Relaxed point defects in CsBaI3 (Cmcm)

Each is one defect in a periodic cell, named by the atoms that it adds and removes. Nearby atoms may have rearranged, and its site needn't be the most stable one. Unless it was free, the lattice is the bulk crystal's, which may come from another functional.

One I vacancy (Ba10Cs10I29, atomic moments summing to 0.1 μB), relaxed in r2SCAN+rVV10:
49
Lattice="0 0 12.7677 -12.5681 -7.8826 0 12.5681 -7.8826 0" pbc="T T T"
Ba -7.516 -7.879 0
Ba 0.002 -0.048 0.215
I -2.52 -13.499 0.679
I 2.523 -13.498 0.679
I -5.014 -5.609 0.702
I 0 -5.619 0.697
I 5.017 -5.609 0.701
Cs -5.029 -11.842 3.187
Cs 0.002 -11.793 3.185
Cs 5.03 -11.839 3.186
I -7.534 -8.99 3.189
I -2.531 -8.978 3.189
I 2.536 -8.974 3.188
I 7.532 -8.982 3.188
Cs -2.444 -3.881 3.189
Cs 2.445 -3.883 3.189
I -2.519 -13.494 5.692
I 2.518 -13.493 5.691
I -5.011 -5.609 5.671
I 0.001 -5.62 5.686
I 5.012 -5.609 5.672
Ba 0 -0.043 6.163
Ba -7.519 -7.873 6.375
Ba -2.51 -7.879 6.395
Ba 2.511 -7.88 6.395
Ba 7.519 -7.874 6.376
I -2.519 -2.265 6.98
I 2.518 -2.265 6.978
I 0 -10.154 7.079
I 5.014 -10.152 7.092
I -5.012 -10.148 7.092
I 0 -14.975 9.574
Cs -2.445 -11.924 9.574
Cs 2.448 -11.926 9.574
I -7.503 -6.782 9.573
I 7.503 -6.782 9.572
I -2.471 -6.713 9.572
I 2.468 -6.71 9.572
Cs -5.007 -3.894 9.569
Cs 5.007 -3.895 9.57
Cs -0.001 -3.793 9.571
I -5.01 -10.153 12.047
I 5.012 -10.152 12.045
I 0.001 -10.154 12.069
I -2.518 -2.269 12.158
I 2.522 -2.269 12.158
Ba 2.512 -7.878 12.749
Ba -2.51 -7.879 12.751
Ba 7.519 -7.878 12.765
